Relaxed point defects in NbTi4N5 (I4/mmm)

Each is one defect in a periodic cell, named by the atoms that it adds and removes. Nearby atoms may have rearranged, and its site needn't be the most stable one. Unless it was free, the lattice is the bulk crystal's, which may come from another functional.

One N vacancy (N49Nb10Ti40), relaxed in r2SCAN:
99
Lattice="9.0769 -3.0256 0 6.0513 -12.1025 0 10.5897 -1.5128 -10.665" pbc="T T T"
N 21.179 -15.082 -10.661
Nb 16.724 -13.537 -10.662
N 21.135 -9.08 -10.663
Nb 16.589 -7.582 -10.66
Nb 13.601 -7.513 -10.656
Ti 21.164 -15.141 -8.483
N 16.633 -13.616 -8.481
N 19.667 -13.625 -8.477
Ti 15.118 -12.092 -8.483
Ti 18.156 -12.102 -8.494
Ti 21.189 -12.114 -8.483
N 13.614 -10.59 -8.478
N 16.641 -10.581 -8.478
N 19.675 -10.589 -8.478
Ti 15.142 -9.062 -8.485
Ti 18.165 -9.067 -8.486
N 13.622 -7.57 -8.475
N 16.648 -7.558 -8.478
Ti 12.117 -6.064 -8.485
Ti 15.128 -6.053 -8.484
Ti 18.141 -6.039 -8.483
N 10.59 -4.538 -8.477
N 13.609 -4.546 -8.481
N 16.634 -4.531 -8.483
Ti 12.092 -3.036 -8.485
Ti 16.651 -13.616 -6.407
Ti 19.67 -13.606 -6.387
N 12.102 -12.1 -6.389
N 15.133 -12.103 -6.388
N 18.154 -12.104 -6.378
Ti 13.616 -10.589 -6.387
Ti 16.641 -10.598 -6.389
N 12.1 -9.075 -6.387
N 15.128 -9.081 -6.388
Ti 10.581 -7.561 -6.391
Ti 13.607 -7.569 -6.385
Ti 16.643 -7.573 -6.39
N 9.076 -6.054 -6.386
N 12.1 -6.053 -6.387
N 15.127 -6.052 -6.387
Ti 10.587 -4.54 -6.386
Ti 13.612 -4.532 -6.386
N 9.08 -3.023 -6.388
N 12.102 -3.023 -6.388
Ti 7.569 -1.509 -6.383
Ti 18.154 -15.12 -4.276
N 13.618 -13.618 -4.278
N 16.64 -13.614 -4.287
Ti 12.102 -12.103 -4.278
Ti 15.124 -12.112 -4.278
N 10.585 -10.589 -4.277
N 13.616 -10.592 -4.276
N 16.642 -10.592 -4.277
Ti 9.067 -9.077 -4.258
Ti 12.097 -9.081 -4.282
Ti 15.131 -9.083 -4.279
N 10.587 -7.567 -4.277
N 13.616 -7.563 -4.278
Ti 9.08 -6.049 -4.279
Ti 12.1 -6.042 -4.275
N 7.566 -4.537 -4.278
N 10.591 -4.535 -4.279
N 13.615 -4.535 -4.277
Ti 6.059 -3.021 -4.28
Ti 9.085 -3.028 -4.274
Ti 13.606 -13.604 -2.182
N 9.077 -12.112 -2.187
N 12.104 -12.102 -2.187
N 15.128 -12.093 -2.188
Ti 7.562 -10.59 -2.171
Ti 10.6 -10.6 -2.182
Ti 13.63 -10.576 -2.182
N 9.085 -9.077 -2.184
N 12.109 -9.085 -2.182
Ti 7.575 -7.554 -2.18
Ti 10.603 -7.577 -2.182
N 9.076 -6.052 -2.188
N 12.095 -6.057 -2.187
N 6.058 -6.044 -2.184
Ti 4.538 -4.536 -2.181
Ti 7.55 -4.525 -2.18
Ti 10.578 -4.548 -2.179
N 6.045 -3.02 -2.19
N 9.068 -3.026 -2.187
Ti 4.525 -1.528 -2.18
N 13.605 -13.628 0
Nb 12.103 -12.103 0
Nb 9.002 -12.021 0
N 10.6 -10.577 0
Nb 6.126 -9.159 0
Nb 8.994 -9.155 -0.003
N 4.539 -7.61 -0.004
N 7.552 -7.556 0.001
Nb 9.077 -6.051 0
N 4.538 -4.538 0
N 7.609 -4.535 -0.002
Nb 6.066 -3.077 -0.009
Nb 3.077 -3.007 -0.005
N 1.525 -1.521 -0.001
